Relaxed structures from a DFT study of the reaction SiCl4(g) → SiCl3* + Cl* (dissociative adsorption) at two bonded surface atoms (bare Si and bare Si) on otherwise H-covered Si(110)

They can include metastable forms and reference structures, such as a clean host or a free molecule. Learned potentials proposed many of the starting structures, and made any amorphous part.

A slab (Cl4H22Si61), relaxed in r2SCAN+rVV10 with the first 24 atoms held:
87
Lattice="11.5311 0 0 0 10.8716 0 0 0 27.5" pbc="T T F"
H 0 0.499 6
H 3.844 0.499 6
H 7.687 0.499 6
H 1.922 3.578 6
H 5.766 3.578 6
H 9.609 3.578 6
H 0 5.934 6
H 3.844 5.934 6
H 7.687 5.934 6
H 1.922 9.014 6
H 5.766 9.014 6
H 9.609 9.014 6
Si 0 1.359 7.217
Si 3.844 1.359 7.217
Si 7.687 1.359 7.217
Si 1.922 2.718 7.217
Si 5.766 2.718 7.217
Si 9.609 2.718 7.217
Si 0 6.795 7.217
Si 3.844 6.795 7.217
Si 7.687 6.795 7.217
Si 1.922 8.154 7.217
Si 5.766 8.154 7.217
Si 9.609 8.154 7.217
Si 3.842 0.004 9.136
Si 11.53 -0.001 9.13
Si 1.925 4.072 9.128
Si 5.765 4.083 9.13
Si 9.613 4.079 9.13
Si 0.008 5.436 9.131
Si 3.84 5.436 9.13
Si 7.689 5.435 9.131
Si 1.921 9.516 9.131
Si 5.76 9.514 9.13
Si 9.608 9.513 9.128
Si 7.684 10.868 9.122
Si 0.006 1.356 11.049
Si 7.689 1.356 11.038
Si 1.927 2.715 11.046
Si 5.757 2.708 11.048
Si 9.613 2.713 11.043
Si 3.833 6.801 11.043
Si 7.679 6.794 11.049
Si 9.613 8.139 11.036
Si 5.755 8.153 11.048
Si 3.842 1.344 11.075
Si 0.008 6.796 11.051
Si 1.925 8.176 11.063
Si 7.712 10.817 12.916
Si 0.013 0.004 12.975
Si 1.907 4.061 12.969
Si 5.737 4.119 12.975
Si 9.602 4.074 12.96
Si 7.691 5.437 12.974
Si 11.528 5.432 12.968
Si 3.806 5.451 12.965
Si 1.956 9.54 12.995
Si 5.765 9.505 12.971
Si 9.645 9.49 12.95
Si 3.891 0.054 13.051
Si 5.559 2.341 14.47
Si 7.642 1.329 14.806
Si 11.51 1.385 14.876
Si 1.95 2.673 14.855
Si 9.559 2.699 14.86
Si 0.009 6.801 14.878
Si 3.845 6.806 14.885
Si 7.698 6.81 14.877
Si 5.772 8.144 14.888
Si 9.623 8.146 14.873
Si 1.926 8.155 14.896
Si 3.747 1.155 15.189
H 7.571 0.47 16.025
H 1.891 3.578 16.047
H 11.504 0.505 16.086
H 9.518 3.56 16.082
H 0.008 5.928 16.093
H 3.853 5.906 16.081
H 7.716 5.932 16.086
H 1.908 9.007 16.123
H 5.779 9.015 16.102
H 9.615 9.033 16.077
Cl 6.336 3.747 17.481
Cl 5.841 0.687 18.659
Cl 3.386 2.91 18.707
Si 5.376 2.636 18.893
Cl 5.984 3.266 20.715
